Relaxed structures: Ni3Sn4 with Zn on 1 of 9 Ni sites and In on 6 of 12 Sn sites

The cell and atoms relaxed within their starting symmetry. The learned potential PET-MAD chose the sites of any additives.

The crystal (In6Ni8Sn6Zn), relaxed in r2SCAN:
21
Lattice="6.6948 -0.1197 -0.0948 1.5184 6.8523 -0.0516 2.3752 1.6791 8.1785" pbc="T T T"
Ni 1.524 6.825 -0.018
Ni 0.796 2.345 0.795
In 5.358 3.885 0.806
Sn 2.365 0.286 1.109
Sn 1.671 4.771 1.532
In 5.435 1.052 1.881
Ni 3.211 2.717 1.901
Ni 4.004 5.074 2.638
In 7.823 2.159 3.443
Ni 4.897 7.474 3.424
Sn 6.393 5.354 3.598
Sn 4.233 3.032 4.278
In 2.816 6.295 4.541
Ni 7.257 7.737 4.625
Ni 6.573 3.394 5.378
Zn 7.369 5.678 6.131
In 5.08 7.42 6.151
Sn 9.018 3.517 6.429
Sn 6.712 1.411 7.058
Ni 9.665 6.049 7.202
In 5.202 4.496 7.37
